Relaxed surfaces of Zr6Zn7Al13 (Cmmm)

Miller indices refer to the conventional cell with roughly a = 4.1 Å, b = 52.6 Å, c = 4.1 Å. A slab's termination, or an adsorbate's site, needn't be the most stable one. Unless it was free, the lattice is the bulk crystal's, which may come from another functional.

A (010) slab (13 Al, 7 Zn and 6 Zr atoms), relaxed in r2SCAN:
26
Lattice="4.0519 0 0 0 4.0751 0 0 0 39.2918" pbc="T T F"
Al 2.026 0 7.505
Al 0 2.038 7.509
Zr 0 0 9.575
Zn 2.026 2.038 9.577
Al 2.026 0 11.585
Al 0 2.038 11.586
Zr 0 0 13.608
Zn 2.026 2.038 13.606
Al 2.026 0 15.629
Al 0 2.038 15.632
Zr 0 0 17.622
Zn 2.026 2.038 17.651
Al 2.026 0 19.646
Zn 0 2.038 19.646
Zn 2.026 2.038 21.64
Zr 0 0 21.67
Al 2.026 0 23.663
Al 0 2.038 23.66
Zr 0 0 25.684
Zn 2.026 2.038 25.685
Al 2.026 0 27.707
Al 0 2.038 27.706
Zr 0 0 29.717
Zn 2.026 2.038 29.714
Al 2.026 0 31.787
Al 0 2.038 31.783

A (1 13 1) slab (65 Al, 35 Zn and 30 Zr atoms), relaxed in r2SCAN:
130
Lattice="5.7467 0 0 -1.5435 32.218 0 0 0 24.4216" pbc="T T F"
Al 1.519 0.788 7.319
Al 4.357 0.799 7.308
Al 1.443 5.764 7.29
Al 4.374 5.754 7.322
Zn 0.051 3.371 7.382
Zn 2.917 8.334 7.434
Al 4.316 10.795 7.436
Zn 4.313 15.69 7.443
Al -0.039 18.085 7.38
Al 2.888 18.076 7.394
Al -0.014 23.028 7.391
Al 2.785 23.034 7.39
Al 2.889 27.984 7.444
Al 1.472 10.687 7.549
Al 2.844 13.1 7.494
Al 0.03 13.16 7.524
Zn 1.398 20.631 7.464
Zn 4.22 25.586 7.535
Zn 1.414 30.672 7.48
Zr 2.923 3.298 7.561
Zr 1.372 25.529 7.601
Zn -0.16 27.969 7.569
Zr 4.266 30.551 7.569
Zr 0.028 8.253 7.655
Zr 1.439 15.616 7.676
Zr 4.275 20.581 7.662
Zr 0.052 1.64 9.816
Zn 2.926 1.615 9.793
Al 1.463 4.122 9.782
Al 4.371 4.127 9.792
Zn 0.037 6.519 9.798
Zr 2.901 6.59 9.81
Zr 1.378 28.896 9.803
Al -0.041 31.392 9.807
Al 2.815 31.387 9.812
Al 1.458 9.087 9.935
Al 4.32 9.092 9.918
Al -0.007 11.514 9.872
Al 2.878 11.528 9.885
Zn 1.43 13.978 9.927
Zr 4.297 14.027 9.948
Al -0.024 16.504 9.885
Al 2.875 16.506 9.889
Zn 4.29 18.918 9.882
Zr 1.416 18.97 9.912
Al -0.019 21.45 9.882
Al 2.825 21.449 9.879
Zn 1.393 23.883 9.863
Zr 4.265 23.903 9.865
Al -0.04 26.378 9.883
Zn 2.827 26.395 9.861
Zn 4.244 28.872 9.854
Al 1.491 2.423 12.144
Al 4.365 2.42 12.149
Zn 2.924 4.89 12.145
Zr 0.058 4.89 12.156
Al 1.488 7.38 12.192
Al 4.338 7.378 12.195
Al -0.01 9.848 12.23
Al 2.887 9.85 12.227
Zr 1.407 22.236 12.213
Zn 4.28 22.241 12.238
Zn -0.033 24.723 12.211
Al 2.841 24.723 12.211
Zn 1.401 27.205 12.183
Zr 4.274 27.209 12.209
Al -0.045 29.684 12.167
Al 2.829 29.683 12.164
Zn -1.489 32.167 12.171
Zr 1.384 32.164 12.163
Zr 1.42 12.337 12.266
Zn 4.301 12.337 12.277
Al -0.013 14.804 12.278
Al 2.859 14.807 12.273
Zn 1.423 17.279 12.251
Zr 4.297 17.282 12.259
Al -0.021 19.762 12.255
Al 2.852 19.762 12.258
Al 1.501 0.724 14.537
Al 4.35 0.722 14.532
Zn 0.047 3.249 14.494
Zr 2.927 3.201 14.474
Al 1.484 5.713 14.55
Al 4.347 5.699 14.537
Al 0.02 8.14 14.487
Al 2.905 8.136 14.504
Al -0.025 23.067 14.538
Al -0.046 27.995 14.54
Al 2.856 27.997 14.543
Zn 1.391 30.527 14.539
Zr 4.265 30.476 14.51
Zr 4.324 10.637 14.612
Zn 1.441 10.708 14.624
Al 0.015 13.105 14.64
Al 2.853 13.1 14.63
Zr 1.425 15.588 14.606
Zn 4.298 15.613 14.628
Al -0.025 18.054 14.615
Al 2.866 18.058 14.609
Zr 4.303 20.549 14.618
Zn 1.437 20.573 14.567
Zn 2.854 23.05 14.561
Zr 1.416 25.543 14.557
Zn 4.288 25.562 14.558
Zr 0.039 1.611 16.746
Zr 1.45 8.974 16.766
Zr 4.309 23.916 16.82
Zr 1.406 28.864 16.76
Al 1.448 4.068 16.898
Al 4.38 4.127 16.928
Al 0.006 6.54 16.873
Zr 4.301 13.929 16.86
Zn 4.267 18.774 16.942
Zr 1.415 18.894 16.853
Zn 0.094 21.477 16.853
Zn 1.461 23.859 16.886
Zn 2.912 1.538 16.979
Al 2.909 6.433 16.986
Zn 4.308 8.893 16.988
Zn 1.427 13.856 17.04
Al 2.792 21.461 16.978
Al -0.052 26.417 17.031
Al 2.896 26.411 17.031
Zn 4.283 28.814 16.958
Al -0.027 31.361 17.042
Al 2.793 31.369 17.028
Al 0.035 11.464 17.132
Al 2.85 11.473 17.1
Al -0.042 16.439 17.103
Al 2.868 16.428 17.114

A (110) slab (39 Al, 21 Zn and 18 Zr atoms), relaxed in r2SCAN with the first 28 atoms held:
78
Lattice="4.0519 0 0 0 26.3314 0 0 0 27.0294" pbc="T T F"
Al 0 12.545 11.404
Zn 2.026 10.491 11.563
Al 0 8.497 11.718
Zn 2.026 6.496 11.873
Al 0 4.473 12.03
Zn 2.026 2.462 12.186
Zn 0 0.473 12.34
Zn 2.026 24.815 12.495
Al 0 22.804 12.651
Zn 2.026 20.781 12.808
Al 0 18.781 12.963
Zn 2.026 16.786 13.118
Al 0 14.733 13.277
Al 2.026 12.74 13.432
Zr 0 10.667 13.593
Al 2.026 8.653 13.749
Zr 0 6.653 13.905
Al 2.026 4.636 14.061
Zr 0 2.646 14.216
Al 2.026 0.631 14.372
Zr 0 24.947 14.528
Al 2.026 22.957 14.683
Zr 0 20.94 14.839
Al 2.026 18.94 14.995
Zr 0 16.926 15.151
Al 2.026 14.853 15.312
Al 0 12.86 15.466
Zn 2.026 10.807 15.626
Al 0 8.106 7.6
Zn 2.026 9.787 7.565
Zn 2.026 6.176 7.81
Al 0 4.257 7.867
Zn 2.026 2.449 8.136
Zn 0 0.17 8.468
Al 0 22.367 8.506
Zn 2.026 24.196 8.491
Zn 2.026 20.468 8.727
Al 0 18.537 8.801
Zn 2.026 16.761 9.04
Al 0 14.267 9.234
Al 2.026 12.462 9.269
Zr 0 10.34 9.529
Al 2.026 8.311 9.729
Zr 0 6.34 9.896
Al 2.026 4.376 9.978
Zr 0 2.365 10.13
Al 2.026 0.311 10.281
Zr 0 24.588 10.448
Al 2.026 22.576 10.608
Zr 0 20.616 10.825
Al 2.026 18.647 10.94
Zr 0 16.617 11.07
Al 2.026 14.535 11.197
Al 0 8.819 15.811
Zn 2.026 6.815 15.963
Al 0 4.797 16.107
Zn 2.026 2.794 16.258
Zn 0 0.785 16.395
Zn 2.026 25.108 16.571
Al 0 23.106 16.734
Zn 2.026 21.088 16.898
Al 0 19.084 17.055
Al 0 15.056 17.247
Zn 2.026 17.122 17.171
Al 2.026 13.021 17.504
Zr 0 10.994 17.648
Zr 0 6.957 17.946
Al 2.026 8.967 17.853
Al 2.026 4.953 18.118
Zr 0 2.939 18.246
Al 2.026 0.934 18.33
Zr 0 25.271 18.555
Al 2.026 23.26 18.754
Zr 0 21.243 18.878
Al 2.026 19.22 19.097
Al 2.026 15.202 19.232
Zr 0 17.161 19.162
Al 0 13.463 19.419

A (001) slab (39 Al, 21 Zn and 18 Zr atoms), relaxed in r2SCAN with the first 26 atoms held:
78
Lattice="4.0751 0 0 2.0376 26.2524 0 0 0 25.1298" pbc="T T F"
Zn 2.038 0 11.552
Zr 4.075 2.021 11.552
Al 2.038 4.012 11.552
Zr 4.075 6.04 11.552
Al 2.038 8.048 11.552
Zr 4.075 10.066 11.552
Al 2.038 12.108 11.552
Al 4.075 14.145 11.552
Zr 2.038 16.186 11.552
Al 4.075 18.205 11.552
Zr 2.038 20.212 11.552
Al 4.075 22.24 11.552
Zr 2.038 24.231 11.552
Al 0 0 13.578
Zn 2.038 1.995 13.578
Al 4.075 4.017 13.578
Zn 2.038 6.041 13.578
Al 4.075 8.046 13.578
Zn 2.038 10.048 13.578
Al 4.075 12.146 13.578
Al 2.038 14.107 13.578
Zn 4.075 16.204 13.578
Al 2.038 18.206 13.578
Zn 4.075 20.211 13.578
Al 2.038 22.235 13.578
Zn 4.075 24.257 13.578
Al 2.038 8.086 7.44
Al 4.075 18.166 7.44
Zr 4.075 1.979 7.517
Al 2.037 4.023 7.483
Zr 4.075 6.049 7.504
Al 2.038 12.216 7.524
Al 4.075 14.037 7.524
Zr 2.038 20.204 7.504
Al 4.075 22.23 7.483
Zr 2.038 24.273 7.517
Zr 4.075 10.151 7.553
Zr 2.038 16.101 7.553
Zn 2.038 0 7.688
Al 0 0 9.538
Zn 2.038 2.023 9.506
Al 4.075 4.027 9.496
Zn 2.038 6.053 9.491
Al 4.075 8.071 9.483
Zn 2.037 10.074 9.514
Zn 4.075 16.178 9.514
Al 2.038 18.182 9.483
Zn 4.075 20.199 9.491
Al 2.038 22.226 9.496
Zn 4.075 24.229 9.506
Al 4.075 12.138 9.566
Al 2.037 14.114 9.566
Zn 2.038 0 15.638
Zr 4.075 2.044 15.614
Zr 4.075 6.026 15.553
Al 2.037 7.978 15.601
Zr 4.075 9.986 15.614
Al 2.037 12.043 15.616
Al 4.075 14.21 15.616
Zr 2.038 16.267 15.614
Al 4.075 18.275 15.601
Zr 2.038 20.226 15.553
Zr 2.038 24.209 15.614
Al 2.038 4.042 15.681
Al 4.075 22.21 15.681
Al 4.075 12.201 17.493
Al 2.038 14.051 17.493
Al 0 0 17.551
Zn 2.038 2.092 17.591
Zn 2.037 6.028 17.638
Zn 2.037 9.723 17.625
Zn 4.076 16.53 17.625
Zn 4.075 20.224 17.638
Zn 4.075 24.16 17.591
Al 4.076 4.092 17.7
Al 4.075 7.915 17.738
Al 2.038 18.338 17.738
Al 2.037 22.161 17.7
